Relaxed surfaces of Bi24V2O41 (P222)

Miller indices refer to the conventional cell with roughly a = 10.4 Å, b = 10.4 Å, c = 10.4 Å. A slab's termination, or an adsorbate's site, needn't be the most stable one. Unless it was free, the lattice is the bulk crystal's, which may come from another functional.

A (111) slab (48 Bi, 82 O and 4 V atoms), relaxed in r2SCAN with the first 46 atoms held:
134
Lattice="14.5218 0 0 7.2651 12.62 0 0 0 26.9983" pbc="T T F"
O 12.716 4.219 11.624
O 19.059 8.984 11.551
O 11.771 12.143 11.568
O 16.325 10.431 11.733
O 15.289 5.833 11.768
O 11.926 9.084 11.758
Bi 15.949 3.5 11.974
Bi 9.404 9.709 11.955
Bi 18.168 12.297 11.984
O 7.255 9.289 12.144
O 2.907 1.746 12.151
O 11.607 1.742 12.158
O 14.526 0.029 12.677
Bi 10.904 5.128 13.029
O 9.174 0.135 13.229
Bi 6.175 0.687 13.219
O 12.661 6.418 13.238
O 17.242 7.8 13.234
O 5.87 3.438 13.34
O 8.644 3.432 13.348
O 17.187 4.675 13.276
Bi 4.732 6.97 13.254
O 9.853 8.029 13.259
O 14.523 8.461 13.321
O 13.722 11.143 13.252
O 7.252 5.893 13.378
Bi 6.209 10.347 13.748
Bi 2.51 0.318 13.774
Bi 15.677 6.52 13.765
Bi 12.374 8.425 13.78
Bi 15.57 10.329 13.774
Bi 13.086 2.167 13.869
V 7.257 4.265 13.928
O 4.542 0.57 14.501
O 11.848 3.79 14.535
O 5.454 8.461 14.534
O 11.914 0.66 14.721
O 1.798 2.081 14.663
O 8.056 10.13 14.692
Bi 9.363 1.319 14.945
Bi 3.609 3.71 15.044
Bi 8.736 7.615 14.962
O 7.232 0.858 15.111
O 10.185 6.001 15.121
O 4.329 5.974 15.159
O 7.261 4.297 15.646
Bi 13.904 4.965 7.243
O 16.081 4.75 7.251
O 13.946 10.018 7.289
Bi 12.111 10.999 7.332
O 13.385 7.085 7.519
O 15.964 8.077 7.748
O 10.768 1.314 7.916
Bi 10.08 3.313 7.892
V 14.398 8.438 8.019
O 5.471 0.2 8.099
O 12.014 3.993 8.137
Bi 6.026 2.2 8.157
Bi 5.842 6.581 8.213
O 8.814 6.251 8.627
Bi 16.839 12.313 8.556
O 19.181 8.152 8.703
O 7.923 1.753 8.812
O 4.588 5.014 8.876
Bi 10.451 7.597 8.894
Bi 16.656 5.545 9.048
O 11.609 10.352 9.19
O 14.409 5.007 9.286
O 17.991 10.772 9.492
O 14.238 8.595 9.705
O 9.98 3.424 10.042
O 5.248 2.238 10.112
O 7.152 4.216 10.249
O 6.489 6.973 10.208
Bi 6.076 9.299 10.171
Bi 3.357 0.719 10.318
Bi 12.326 2.658 10.263
O 2.636 3.809 10.282
O 9.091 8.487 10.262
O 11.019 6.344 10.392
Bi 17.207 9.032 10.441
O 9.709 0.545 10.46
O 14.496 1.753 10.533
O 20.456 11.873 10.466
O 8.807 11.967 10.513
Bi 8.366 6.056 10.714
Bi 13.099 10.518 10.828
Bi 8.368 2.361 10.895
Bi 5.014 4.227 10.877
Bi 13.34 6.238 10.856
V 14.555 0.087 10.994
O 10.072 11.761 15.781
O 19.981 10.614 16.045
Bi 12.028 11.021 16.118
O 17.146 12.223 16.137
O 0.073 0.122 16.229
O 13.661 2.777 16.204
O 16.488 4.418 16.171
O 10.106 8.739 16.199
Bi 13.43 4.957 16.315
Bi 18.3 9.214 16.292
O 14.828 10.044 16.327
O 15.787 7.382 16.498
O 12.932 8.009 16.652
Bi 8.416 10.968 16.738
Bi 15.545 1.96 16.775
Bi 9.924 4.521 16.764
Bi 5.83 6.301 16.845
Bi 19.376 12.496 16.77
Bi 6.081 1.953 16.86
V 14.581 8.555 17.1
O 4.746 4.52 17.443
O 12.554 12.597 17.388
O 11.746 5.26 17.481
O 18.922 7.707 17.534
O 8.915 6.124 17.74
Bi 16.523 5.794 17.755
O 7.834 1.497 17.854
Bi 11.165 8.101 17.851
O 11.426 10.242 18.03
O 18.084 10.569 17.967
Bi 16.307 11.667 18.038
O 14.622 5.082 18.077
O 2.161 0.172 18.258
O 14.756 8.757 18.692
O 4.721 2.093 18.813
O 10.179 0.621 18.862
O 9.565 3.795 19.049
Bi 3.984 0.055 19.118
O 6.252 6.023 19.067
Bi 5.005 4.188 19.528
Bi 8.762 1.999 19.689
Bi 8.236 5.484 19.671
O 7.007 3.656 19.841

A (111) slab (48 Bi, 82 O and 4 V atoms), relaxed in r2SCAN with the first 53 atoms held:
134
Lattice="14.5218 0 0 7.2651 12.62 0 0 0 25.978" pbc="T T F"
Bi 2.51 0.318 10.887
Bi 15.677 6.52 10.878
Bi 12.374 8.425 10.893
Bi 6.209 10.347 10.861
Bi 15.57 10.329 10.887
Bi 13.086 2.167 10.982
V 7.257 4.265 11.041
O 4.542 0.57 11.614
O 11.848 3.79 11.648
O 5.454 8.461 11.647
O 11.914 0.66 11.834
O 1.798 2.081 11.777
O 8.056 10.13 11.805
Bi 9.363 1.319 12.058
Bi 8.736 7.615 12.076
O 7.232 0.858 12.224
Bi 3.609 3.71 12.157
O 10.185 6.001 12.234
O 4.329 5.974 12.272
O 7.261 4.297 12.759
O 13.747 2.762 13.247
Bi 13.358 4.873 13.219
O 16.375 4.343 13.3
O 10.007 8.883 13.314
Bi 18.133 9.328 13.319
O 19.861 10.653 13.33
Bi 12.004 11.228 13.317
O 9.971 11.997 13.309
O 17.121 12.236 13.319
O 14.539 0.049 13.373
O 13.104 7.693 13.441
O 14.509 10.098 13.416
O 15.931 7.682 13.456
Bi 9.782 4.544 13.815
Bi 5.777 6.371 13.844
Bi 12.407 0.049 13.864
Bi 1.226 2.031 13.889
Bi 6.023 2.013 13.915
Bi 8.339 10.831 13.852
O 3.624 2.176 14.011
V 14.518 8.486 14.011
O 11.793 4.806 14.603
O 19.028 7.965 14.62
O 5.45 0.041 14.676
O 8.024 1.656 14.82
O 4.661 4.907 14.81
O 9.059 6.253 14.785
Bi 16.661 5.531 15.007
Bi 10.902 8.119 15.036
Bi 15.949 11.942 15.025
O 14.512 5.111 15.195
O 11.607 10.184 15.21
O 17.428 10.189 15.203
O 10.139 0.907 7.305
O 3.089 3.543 7.328
O 8.789 8.489 7.33
Bi 6.285 8.877 7.343
Bi 3.631 1.274 7.352
Bi 11.913 2.632 7.431
O 6.576 6.841 7.512
O 7.468 4.172 7.553
O 10.866 6.424 7.566
O 5.502 2.173 7.659
O 14.49 1.67 7.792
O 8.569 11.746 7.75
O 10.12 3.639 7.937
Bi 12.854 6.335 7.94
O 20.246 11.906 7.851
Bi 5.423 4.231 8.067
Bi 8.685 6.439 8.12
Bi 13.243 10.726 8.148
Bi 8.513 2.416 8.228
Bi 16.871 8.245 8.167
V 14.468 0.038 8.288
O 19.019 8.653 8.547
O 11.817 12.192 8.528
O 12.697 4.307 8.632
Bi 16.15 3.602 8.798
O 15.493 6.524 8.759
O 12.184 9.086 8.801
O 15.993 10.063 8.781
Bi 18.1 12.328 8.843
Bi 9.346 9.742 8.89
O 7.217 9.323 9.239
O 11.706 1.656 9.3
O 2.838 1.781 9.263
O 0.021 0.011 10.019
O 12.576 6.472 10.129
O 9.694 7.89 10.183
O 13.739 11.191 10.191
O 9.122 0.21 10.26
O 5.836 3.583 10.276
O 17.175 4.757 10.298
Bi 10.85 5.006 10.252
O 17.253 7.863 10.333
Bi 6.162 0.802 10.364
O 8.613 3.353 10.421
Bi 4.789 6.957 10.384
O 7.373 5.855 10.486
O 14.48 8.491 10.677
O 14.503 8.501 15.702
O 10.154 0.467 16.057
O 9.928 3.702 16.104
O 9.117 8.691 16.059
O 5.548 2.244 16.165
O 2.578 3.816 16.177
O 6.414 6.927 16.161
Bi 3.737 0.979 16.375
Bi 11.907 2.846 16.49
Bi 6.143 9.066 16.509
O 8.439 11.537 16.471
O 7.278 4.311 16.607
O 20.233 12.419 16.583
O 15.122 1.726 16.735
Bi 8.41 2.428 16.783
Bi 4.916 4.135 16.849
Bi 8.275 6.268 16.801
Bi 13.74 6.006 17.007
Bi 16.989 9.115 17.02
Bi 12.776 10.386 17.051
V 0.075 0.101 17.181
O 11.407 8.958 17.61
O 16.445 10.996 17.622
O 11.667 12.028 17.621
O 12.84 4.252 17.675
O 15.617 5.549 17.68
O 18.972 9.216 17.681
Bi 9.275 9.874 17.829
Bi 18.308 12.395 17.851
O 3.569 2.431 18.041
Bi 16.091 3.316 17.986
O 10.965 1.901 18.127
O 7.462 8.751 18.125
O 7.377 12.539 18.776
